Relaxed structures: amorphous Zr51Bi35La14 oxide

A learned potential made each cell by melting and quenching, and DFT then relaxed it at 0 K.

A cell of the glass, with its volume free (Bi13La5O65Zr19), relaxed in r2SCAN+rVV10:
102
Lattice="11.5353 0 0 0 11.5353 0 0 0 11.5353" pbc="T T T"
O 5.987 5.682 0.195
Zr 7.836 1.182 0.498
O 0.85 1.431 0.614
O 6.801 2.861 0.616
O 3.473 6.146 0.583
Zr 9.767 10.295 0.644
O 7.833 9.821 1.148
O 5.292 8.049 1.379
Zr 10.72 2.518 1.571
O 8.225 6.804 1.572
O 2.731 9.253 1.568
La 5.268 10.649 1.623
O 9.708 0.5 1.66
O 0.227 4.246 1.666
Bi 10.296 6.627 1.693
O 3.637 1.89 1.855
O 10.413 8.789 1.861
Zr 4.968 6.074 1.989
Bi 1.98 0.665 2.261
O 7.084 0.681 2.324
O 5.144 4.221 2.569
O 9.153 3.082 2.691
O 0.468 1.837 3.204
Bi 1.877 8.354 3.285
La 8.098 8.701 3.343
O 3.479 6.865 3.421
Bi 1.281 4.893 3.563
O 5.888 9.579 3.64
Zr 8.088 1.701 3.725
Zr 4.675 2.625 3.696
O 4.759 0.543 3.774
O 6.218 6.694 3.976
O 2.878 3.651 4.082
O 6.716 2.928 4.309
O 3.239 9.457 4.445
Bi 7.896 5.276 4.473
O 9.255 6.986 4.563
Zr 4.779 8.069 4.686
O 9.739 1.45 4.943
O 0.139 3.944 5.048
O 9.479 9.567 5.025
O 7.514 0.14 5.197
Zr 5.645 11 5.202
Zr 0.192 1.867 5.289
O 2.126 1.143 5.443
O 4.691 2.693 5.855
O 1.759 5.881 5.931
O 0.747 8.38 5.864
Bi 3.742 4.935 6.006
O 5.94 9.075 6.071
Zr 9.405 11.29 6.139
O 11.422 11.511 6.175
Zr 10.194 8.059 6.319
O 3.967 7.309 6.426
Bi 1.936 10.624 6.36
O 7.582 5.119 6.61
O 4.3 11.401 6.62
O 10.558 5.941 6.783
Zr 3.375 1.765 7.107
O 2.416 3.571 7.132
Zr 0.524 4.567 7.146
O 11.267 2.647 7.185
Zr 1.93 7.542 7.355
O 8.56 7.482 7.406
O 9.734 9.799 7.594
Bi 6.303 3.248 7.809
La 6.156 7.484 7.769
O 8.622 0.616 7.9
O 4.99 5.079 7.976
Zr 8.997 5.605 8.086
O 2.208 0.369 8.19
O 11.529 7.957 8.276
O 2.779 9.156 8.292
O 1.743 5.843 8.525
O 4.673 1.853 8.677
O 8.419 3.651 8.787
O 10.954 4.494 9.043
Bi 10.021 2.313 9.057
O 6.769 9.445 9.07
Zr 8.495 10.4 9.051
Bi 4.279 10.688 9.152
O 7.639 6.262 9.517
O 4.692 7.311 9.822
O 6.067 3.834 9.933
Zr 4.633 5.335 10.093
Bi 1.07 0.452 10.2
Zr 11.3 8.297 10.164
O 3.137 4.054 10.396
O 9.318 8.999 10.44
Bi 1.159 5.249 10.549
O 8.993 0.068 10.621
O 3.044 0.183 10.818
O 1.602 7.566 10.753
O 4.681 9.616 11.026
O 0.14 10.172 10.99
O 10.621 6.606 11.111
La 4.587 2.211 11.176
Bi 7.788 4.507 11.191
La 6.981 8.021 11.195
O 6.138 0.422 11.256
O 9.544 2.625 11.405
Zr 3.447 8.122 11.532

A cell of the glass, with its volume free (Bi13La5O65Zr19), relaxed in r2SCAN+rVV10:
102
Lattice="11.6415 0 0 0 11.6415 0 0 0 11.6415" pbc="T T T"
O 10.61 6.579 0.044
O 8.009 2.677 0.269
O 11.337 9.733 0.269
O 5.6 0.558 0.508
O 10.609 1.849 0.494
Zr 2 9.706 0.672
O 3.995 9.271 0.92
Bi 6.809 10.535 1.026
O 7.717 5.483 1.14
O 1.976 2.696 1.21
O 8.593 7.958 1.211
O 1.323 11.625 1.253
O 5.559 3.517 1.4
Zr 11.588 3.487 1.369
O 1.14 7.906 1.411
Zr 10.668 8.138 1.404
Bi 3.433 4.331 1.543
O 1.152 5.21 1.579
O 5.762 7.641 1.635
La 10.486 11.591 2.035
O 8.084 0.144 2.235
Bi 7.795 3.644 2.226
O 10.01 4.135 2.404
Zr 7.41 7.015 2.682
O 2.6 9.922 2.836
Bi 2.087 0.99 2.996
O 0.074 2.02 2.951
O 10.813 6.829 3.047
Zr 4.451 8.743 2.996
O 10.558 9.487 2.959
Zr 1.398 6.633 3.11
O 3.339 6.965 3.106
O 5.837 10.36 3.076
O 8.058 5.377 3.806
Bi 7.157 0.321 4.128
O 8.597 7.982 4.051
O 6.071 7.641 4.245
O 0.629 11.51 4.231
O 0.77 5.085 4.32
Zr 10.05 5.198 4.278
O 9.371 0.533 4.514
O 0.968 8.133 4.564
Zr 10.543 8.345 4.652
Zr 10.989 1.737 4.933
Zr 1.93 9.953 4.855
O 3.854 9.168 5.059
O 10.207 3.515 5.324
O 3.06 0.053 5.364
O 7.549 10.288 5.429
O 1.235 2.413 5.588
Zr 7.349 8.28 5.677
O 10.407 6.555 5.764
Bi 1.111 4.428 6.322
O 9.742 9.23 6.266
Bi 4.847 10.696 6.261
O 3.149 4.739 6.535
Bi 4.079 6.757 6.513
O 10.92 0.701 6.707
Zr 9.215 11.238 6.666
O 7.653 0.871 6.795
O 1.342 9.992 6.828
O 5.77 8.763 6.975
La 1.686 0.725 7.147
O 7.372 3.961 7.219
O 7.855 7.103 7.368
O 2.742 7.579 7.922
O 4.979 1.805 8.018
Bi 10.341 7.428 8.045
O 3.628 10.589 8.034
Zr 7.069 2.206 8.142
O 5.187 5.946 8.09
Zr 7.027 5.401 8.491
O 9.013 10.617 8.559
O 1.925 2.43 8.721
Zr 2.103 9.243 8.694
O 0.121 5.957 8.782
Bi 3.882 3.516 8.86
Bi 10.675 3.986 8.994
Bi 7.224 8.842 8.962
O 0.071 9.001 9.045
O 9.02 2.431 9.062
O 9.036 5.342 9.523
O 6.254 3.777 9.697
O 10.985 0.443 9.923
La 4.627 11.597 9.936
O 6.969 1.093 9.957
O 9.202 8.294 10.048
Zr 10.358 10.177 10.092
O 6.897 6.939 10.155
O 5.624 9.462 10.364
O 2.302 10.897 10.391
O 2.415 8.31 10.635
Zr 9.084 1.343 10.74
O 4.018 2.191 10.663
La 1.323 1.444 10.842
O 0.06 3.894 10.897
La 1.226 6.238 10.909
Zr 8.644 6.53 11.228
O 3.359 5.194 11.304
Bi 4.73 7.66 11.252
Zr 5.987 2.488 11.366
O 8.949 11.07 11.44

A cell of the glass, with its volume free (Bi13La5O63Zr18), relaxed in r2SCAN+rVV10:
99
Lattice="11.3344 0 0 0 11.3344 0 0 0 11.3344" pbc="T T T"
O 2.629 4.464 0.023
O 4.93 9.848 0.02
Bi 7.12 10.344 0.193
O 3.404 1.609 0.42
O 4.832 6.748 0.436
La 7.395 2.782 0.466
O 5.676 4.401 1.017
O 1.909 7.699 1.024
O 0.454 2.164 1.208
O 10.715 10.933 1.222
O 2.318 10.779 1.377
O 8.451 6.513 1.589
Zr 0.797 9.351 1.627
O 9.309 3.298 1.694
O 0.194 5.07 1.699
O 8.146 0.871 1.757
Zr 6.394 6.144 1.871
Zr 2.137 1.558 2.061
Bi 2.212 5.429 2.081
O 6.449 8.248 2.189
Zr 10.083 1.42 2.254
Bi 4.302 8.523 2.437
O 10.906 8.167 2.73
Bi 8.752 8.348 2.671
O 2.826 3.358 2.815
Bi 5.005 2.622 3.109
La 9.814 5.092 3.239
O 4.812 6.52 3.334
O 1.953 9.147 3.447
O 7.067 5.043 3.517
O 1.045 0.678 3.648
O 3.682 0.985 3.568
Bi 7.445 11.085 3.757
O 9.584 11.296 3.843
O 10.347 2.475 4.067
O 0.938 5.837 4.118
O 4.572 9.772 4.2
O 6.729 1.603 4.384
O 8.944 7.151 4.378
Zr 2.712 10.757 4.496
O 5.02 3.781 4.827
Bi 0.562 7.887 4.855
Zr 5.789 5.788 5.018
Zr 10.934 0.742 5.224
Bi 0.899 3.941 5.325
O 6.424 7.608 5.639
La 8.024 3.043 5.717
O 0.771 10.425 5.702
O 10.262 4.589 5.766
O 7.778 10.161 5.758
O 2.613 8.336 6.202
O 7.374 5.26 6.363
Zr 8.346 7.175 6.398
La 5.444 9.617 6.428
O 3.374 11.002 6.402
O 9.226 1.071 6.472
O 0.414 1.985 6.636
O 4.421 5.527 6.615
O 10.366 7.513 6.604
Bi 3.953 3.434 6.76
O 1.755 5.27 6.893
O 5.955 2.915 7.342
Zr 3.088 6.841 7.541
Bi 1.802 9.984 7.586
Zr 8.512 10.722 7.611
O 8.172 8.71 7.842
Bi 11.091 5.821 7.9
O 6.669 0.072 7.951
O 8.655 3.154 8.021
O 4.627 8.198 8.062
Zr 10.35 2.062 8.229
O 8.636 6.241 8.331
O 1.242 7.614 8.285
O 10.496 11.217 8.303
Zr 7.341 4.652 8.759
Zr 5.676 1.546 8.95
O 0.217 3.522 8.957
O 3.729 3.696 8.969
O 3.908 0.748 9.192
O 5.865 5.971 9.403
O 3.257 6.515 9.633
Bi 8.813 7.912 9.789
O 6.056 3.364 9.934
O 2.913 9.115 9.999
O 8.782 10.266 9.973
O 1.349 0.192 10.06
Bi 2.19 2.661 10.069
Zr 4.821 8.013 10.101
O 11.237 6.243 10.208
O 9.991 1.67 10.284
O 6.835 8.422 10.34
Zr 1.422 7.528 10.382
O 8.387 4.513 10.462
Zr 10.736 11.091 10.463
O 6.56 0.849 10.633
Zr 4.586 4.893 10.584
Zr 3.22 10.981 10.849
O 0.151 9.091 10.884
La 10.629 4.13 11.142

A cell of the glass, with its volume free (Bi13La5O65Zr19), relaxed in r2SCAN+rVV10:
102
Lattice="11.4979 0 0 0 11.4979 0 0 0 11.4979" pbc="T T T"
Bi 9.096 8.923 0.062
O 3.241 1.607 0.178
O 6.044 1.822 0.305
O 2.602 4.71 0.27
O 1.969 10.647 0.32
O 8.866 0.593 0.356
O 7.955 3.888 0.516
La 6.526 6.63 0.948
O 10.841 7.775 0.997
O 0.255 1.329 1.064
O 10.743 10.378 1.271
Bi 6.922 0.278 1.449
La 4.418 3.322 1.393
Zr 0.848 9.203 1.372
O 2.32 7.592 1.539
Bi 0.442 3.933 1.636
Zr 2.185 0.727 1.669
O 9.94 5.117 1.722
O 8.275 8.154 1.928
Zr 10.114 0.592 2.132
O 2.072 2.728 2.386
Zr 8.542 3.805 2.477
O 5.415 8.066 2.498
O 8.145 1.659 2.649
O 4.553 5.436 2.642
O 10.451 2.739 2.835
Bi 9.867 7.02 2.816
O 1.872 10.445 2.826
O 3.845 1.004 2.921
O 7.65 5.709 2.976
O 6.228 3.403 3.216
Bi 3.589 7.311 3.231
O 8.769 10.613 3.215
O 1.142 5.045 3.383
O 11.464 8.879 3.598
O 6.258 0.168 3.753
La 6.836 9.213 3.871
O 10.998 0.257 4.039
Bi 2.644 3.661 4.328
Bi 6.078 5.25 4.363
Zr 7.013 2.009 4.62
O 8.574 3.541 4.588
O 3.959 9.627 4.63
Zr 4.378 0.194 4.666
Zr 9.915 9.852 4.702
Zr 1.591 9.94 4.775
O 8.86 8.146 4.875
Bi 10.507 2.077 5.059
O 1.047 2.665 5.273
Bi 0.631 6.532 5.275
O 2.046 8.065 5.313
O 5.185 1.735 5.647
O 2.379 5.395 5.642
O 2.478 0.128 5.722
O 6.194 7.837 5.758
O 11.486 9.925 6.026
O 6.533 3.722 6.07
O 8.124 1.303 6.158
O 5.786 10.681 6.248
Bi 4.624 8.929 6.632
O 8.925 10.186 6.617
O 3.184 2.952 6.693
O 11.251 0.913 7.146
Zr 1.655 1.584 7.092
Zr 5.115 3.007 7.406
La 8.468 3.682 7.384
O 4.488 5.089 7.372
O 0.791 6.306 7.433
La 8.106 7.821 7.44
Zr 2.417 4.837 7.635
Zr 7.348 11.459 7.595
Zr 10.691 10.49 7.875
O 1.088 3.362 8.15
O 9.167 5.704 8.244
O 1.253 9.43 8.194
O 6.337 1.572 8.414
O 6.851 9.644 8.52
O 10.196 8.504 8.582
O 6.475 4.168 8.742
O 9.032 0.085 8.836
O 6.082 7.151 8.77
O 2.288 0.871 8.915
Zr 0.482 7.656 8.894
O 3.771 3.547 9.221
O 2.875 6.189 9.167
Zr 4.953 5.569 9.358
O 3.975 9.87 9.479
O 8.756 2.93 9.552
Zr 2.063 10.441 9.798
O 11.43 10.967 9.763
Zr 5.579 8.805 9.92
Bi 2.09 2.742 10.233
Bi 10.202 1.21 10.265
O 0.361 6.139 10.311
Bi 9.756 5.317 10.386
Zr 6.926 3.08 10.474
O 1.448 8.462 10.637
O 8.455 6.92 10.862
O 4.508 7.126 10.932
O 5.61 4.618 11.134
Zr 2.42 6.607 11.181
O 6.713 9.098 11.48

A cell of the glass, with its volume free (Bi12La6O63Zr18), relaxed in r2SCAN+rVV10:
99
Lattice="11.4661 0 0 0 11.4661 0 0 0 11.4661" pbc="T T T"
Bi 6.898 9.385 0.047
O 3.299 6.711 0.215
La 10.904 10.655 0.166
Bi 7.808 1.506 0.322
Bi 4.74 3.111 0.676
O 6.369 11.229 1.04
O 8.825 3.673 1.199
O 5.666 7.618 1.388
O 1.314 8.643 1.368
O 3.426 10.772 1.427
O 5.604 4.875 1.473
O 9.692 0.867 1.578
Bi 9.819 7.6 1.792
O 8.001 8.839 1.767
O 6.554 2.383 1.885
Bi 3.555 7.401 2.334
O 10.439 9.697 2.252
O 7.894 6.228 2.426
Bi 10.673 3.228 2.532
Zr 7.349 4.265 2.533
Bi 4.938 0.182 2.592
O 11.251 5.34 2.566
O 0.574 0.029 2.849
O 2.584 5.558 3.015
Zr 6.884 7.811 3.231
O 1.61 2.632 3.324
Zr 9.851 11.4 3.348
Zr 0.749 9.516 3.499
O 4.651 2.935 3.648
O 5.5 9.866 3.718
O 9.042 3.883 3.873
O 10.917 7.834 3.952
Zr 0.685 6.198 4.075
O 5.077 7.205 4.143
Zr 2.943 3.891 4.166
O 1.982 7.914 4.177
O 8.151 0.565 4.283
O 8.044 9.206 4.268
O 10.706 1.597 4.429
O 6.627 4.547 4.46
Zr 1.261 1.055 4.595
O 2.193 10.666 4.681
O 10.87 10.334 4.941
O 7.614 6.804 5.126
Zr 6.936 10.657 5.127
Zr 5.624 2.938 5.435
O 1.367 4.785 5.362
La 3.722 9.037 5.38
O 2.946 2.185 5.505
O 5.776 0.903 5.638
Zr 8.434 4.884 5.594
O 4.308 4.595 5.744
O 10.309 5.861 5.738
Zr 5.653 6.136 5.869
La 9.57 8.432 5.933
O 7.666 3.016 6.241
La 9.342 1.43 6.366
O 8.296 10.6 6.622
O 5.485 10.109 6.697
O 1.04 1.131 6.837
O 4.866 7.512 7.005
O 6.975 5.279 7.128
Bi 0.168 5.228 7.348
O 10.516 3.383 7.389
Zr 2.713 2.196 7.47
O 4.904 2.559 7.481
O 11.377 8.354 7.465
O 2.948 9.223 7.558
Zr 5.505 0.513 7.703
La 1.086 10.435 7.977
O 3.457 0.509 8.304
O 7.337 1.132 8.273
O 10.086 0.222 8.512
O 8.875 8.78 8.521
Zr 4.744 8.926 8.502
O 1.805 3.564 8.721
Zr 8.314 10.719 8.743
O 10.025 5.917 8.839
La 6.744 3.639 8.853
O 6.053 10.448 9.147
Bi 10.958 2.378 9.326
Zr 10.509 7.838 9.257
O 8.964 3.183 9.843
O 5.435 7.607 9.808
O 1.089 6.587 10.024
O 0.528 9.218 9.966
O 3.391 9.468 10.235
O 4.49 4.546 10.405
O 1.283 0.294 10.5
O 7.189 5.347 10.537
O 5.947 2.226 10.649
Bi 1.925 4.714 10.655
O 8.575 10.73 10.787
Bi 3.337 0.068 10.86
O 11.399 3.868 10.949
Bi 9.36 5.032 10.912
Zr 1.972 8.183 11.015
Zr 5.451 6.186 11.195
O 9.916 8.201 11.174

A cell of the glass, with its volume free (Bi13La5O65Zr19), relaxed in r2SCAN+rVV10:
102
Lattice="11.7513 0 0 0 11.7513 0 0 0 11.7513" pbc="T T T"
O 5.264 2.863 0.015
La 0.784 4.837 0.069
Bi 7.479 1.894 0.503
Zr 10.401 7.716 0.748
O 2.925 6.089 0.768
O 8.351 7.701 0.759
O 2.629 3.251 0.877
Zr 4.268 4.514 0.911
O 11.401 3.012 1.236
O 5.913 5.823 1.218
O 9.155 0.736 1.316
O 8.271 3.65 1.275
O 0.426 8.48 1.407
O 0.099 11.32 1.367
O 9.631 9.789 1.492
Bi 1.116 1.506 1.841
Bi 4.785 10.552 1.836
O 3.815 0.931 1.915
O 10.542 5.736 1.911
Zr 2.256 7.765 1.948
O 6.037 8.511 2.227
O 6.761 1.146 2.336
O 2.837 9.8 2.25
Zr 9.899 3.811 2.378
Zr 8.06 8.586 2.602
O 1.245 6.079 2.7
O 4.567 4.532 2.91
Zr 5.461 6.717 3.03
Zr 11.556 9.925 2.995
O 10.135 8.143 3.159
Zr 8.715 0.364 3.361
O 7.605 6.812 3.449
O 3.696 7.601 3.437
O 9.657 2.164 3.65
La 5.036 2.121 3.682
O 7.568 10.286 3.662
Bi 2.243 4.416 3.939
O 1.104 8.553 3.901
Bi 11.257 6.42 3.961
O 4.589 10.706 4.03
O 10.215 10.986 3.962
O 0.082 3.936 4.148
O 1.31 11.149 4.068
O 9.421 4.671 4.284
O 2.685 2.131 4.404
Zr 2.78 9.675 4.479
O 6.821 3.452 4.694
O 5.73 6.149 4.947
Zr 7.638 5.366 5.001
O 7.701 0.745 5.168
Zr 10.521 2.943 5.416
Bi 6.409 10.771 5.448
Zr 1.687 0.867 5.54
O 11.56 1.333 5.631
O 2.45 5.335 5.811
O 5.315 1.325 5.902
O 3.109 8.473 6.13
O 8.712 6.692 6.218
O 2.756 10.992 6.31
Zr 7.061 2.435 6.441
La 4.399 6.476 6.719
Bi 9.583 8.581 6.682
O 9.052 2.378 6.911
O 7.225 4.563 6.908
O 7.708 9.535 6.943
O 11.214 3.816 7.194
O 2.105 1.816 7.405
O 0.018 6.753 7.72
La 4.301 0.74 7.914
La 1.451 4.934 7.896
Zr 2.884 9.474 7.878
O 4.086 4.631 8.124
O 4.887 10.102 8.135
O 6.552 7.101 8.172
O 6.142 2.199 8.308
Bi 8.262 5.801 8.297
O 3.651 7.719 8.622
O 9.56 8.073 8.7
Bi 10.211 2.836 8.779
O 11.237 1.014 8.944
Bi 6.61 9.068 8.974
O 2.363 11.361 9.068
O 1.349 9.006 9.194
Zr 1.391 1.533 9.285
Zr 5.208 3.713 9.439
Zr 11.587 7.622 9.462
O 3.607 2.19 9.725
O 0.653 3.431 9.741
O 7.027 4.519 9.756
O 1.624 6.253 10.001
Zr 3.531 7.02 10.504
O 4.573 5.262 10.728
O 5.539 7.901 10.69
O 10.85 9.041 10.946
O 10.863 6.39 11.002
Bi 1.924 10.321 11.061
Bi 6.984 6.416 11.291
O 3.968 11.267 11.318
O 1.609 1.115 11.429
Zr 3.674 1.468 11.708
O 2.918 8.492 11.726
Bi 10.236 11.088 11.707
